Relaxed surfaces of RbAcS2 (R-3m)

Miller indices refer to the conventional cell with roughly a = 4.5 Å, c = 22.5 Å. A slab's termination, or an adsorbate's site, needn't be the most stable one. Unless it was free, the lattice is the bulk crystal's, which may come from another functional.

A (10-14) slab (5 Ac, 5 Rb and 10 S atoms), relaxed in r2SCAN+rVV10:
20
Lattice="4.436 0 0 0 9.1848 0 0 0 29.0209" pbc="T T F"
Rb 2.218 2.768 8.014
S 0 5.366 8.036
S 0 0.139 8.313
Ac 2.218 7.261 8.273
S 2.218 7.481 11.162
Ac 0 0.353 11.292
Rb 0 4.895 11.342
S 2.218 2.353 11.496
S 0 0.429 14.304
Ac 2.218 2.45 14.51
Rb 2.218 7.042 14.51
S 0 4.47 14.717
S 2.218 2.547 17.525
Rb 0 0.005 17.679
Ac 0 4.547 17.729
S 2.218 6.603 17.859
S 0 4.761 20.708
Ac 2.218 6.823 20.748
Rb 2.218 2.131 21.007
S 0 8.719 20.985

A (0001) slab (4 Ac, 4 Rb and 8 S atoms), relaxed in r2SCAN+rVV10:
16
Lattice="4.436 0 0 0 7.6834 0 0 0 31.1476" pbc="T T F"
Rb 0 0.082 8.264
S 2.218 6.472 10.123
S 0 2.497 10.249
Ac 0 5.098 11.681
Ac 2.218 1.292 11.838
S 2.218 3.893 13.311
S 0 7.623 13.362
Rb 0 2.588 15.571
Rb 2.218 6.376 15.576
S 2.218 1.341 17.785
S 0 5.071 17.836
Ac 0 7.672 19.31
Ac 2.218 3.866 19.466
S 2.218 6.467 20.898
S 0 2.492 21.025
Rb 2.218 1.199 22.884

A (10-17) slab (12 Ac, 12 Rb and 24 S atoms), relaxed in r2SCAN+rVV10:
48
Lattice="8.8721 0 0 -2.218 11.7676 0 0 0 30.8335" pbc="T T F"
Rb 6.656 11.381 7.947
S -0.066 9.208 8.853
S 4.504 9.205 8.852
Ac 2.217 7.317 9.327
Ac 6.658 7.223 9.448
S 0.038 5.357 9.651
S 4.398 5.383 9.675
Rb 2.26 3.002 10.443
Rb 6.607 2.988 10.423
S -0.001 0.548 11.186
S 4.436 0.55 11.33
Ac 0.016 10.325 11.614
Ac 4.42 10.322 11.613
S 2.216 8.306 12.05
S 6.656 8.314 12.129
Rb 0.022 5.864 12.983
Rb 4.415 5.872 12.994
S 2.223 3.446 13.838
S 6.65 3.442 13.785
Ac -0.001 1.451 14.125
Ac 4.437 1.433 14.172
S -0.018 11.208 14.496
S 4.454 11.206 14.496
Rb 2.216 8.773 15.401
Rb 6.656 8.785 15.432
S 0.018 6.351 16.337
S 4.418 6.353 16.338
Ac 2.219 4.34 16.709
Ac 6.653 4.358 16.662
S -0.004 2.345 16.996
S 4.44 2.349 17.048
Rb 4.457 11.686 17.839
Rb -0.022 11.695 17.85
S 2.216 9.245 18.704
S 6.656 9.253 18.784
Ac -0.016 7.233 19.219
Ac 4.452 7.236 19.22
S 6.654 5.241 19.503
S 2.219 5.243 19.647
Rb -0.042 2.789 20.39
Rb 4.483 2.803 20.41
S 2.18 0.434 21.182
S 6.692 0.408 21.158
Ac 2.214 10.335 21.385
Ac 6.655 10.242 21.506
S 0.066 8.351 21.98
S 4.368 8.353 21.982
Rb 2.216 6.178 22.886

A (1 0 -1 10) slab (7 Ac, 7 Rb and 14 S atoms), relaxed in r2SCAN+rVV10:
28
Lattice="4.436 0 0 0 14.9033 0 0 0 29.0932" pbc="T T F"
S 0 2.565 8.067
Ac 2.218 0.797 8.808
Rb 0 8.107 8.767
S 0 13.813 9.434
S 2.218 6.148 9.894
Ac 0 4.137 10.483
Rb 2.218 11.736 10.684
S 2.218 2.282 11.341
S 0 9.37 11.827
Rb 0 0.044 12.603
Ac 2.218 7.42 12.592
S 0 5.533 13.237
S 2.218 12.654 13.866
Rb 2.218 3.301 14.547
Ac 0 10.753 14.547
S 2.218 8.851 15.227
S 0 1.069 15.857
Rb 0 6.558 16.491
Ac 2.218 14.085 16.501
S 0 12.135 17.266
S 2.218 4.32 17.752
Rb 2.218 9.769 18.409
Ac 0 2.465 18.61
S 2.218 0.454 19.199
S 0 7.693 19.659
Ac 2.218 5.805 20.286
Rb 0 13.399 20.326
S 0 4.037 21.026
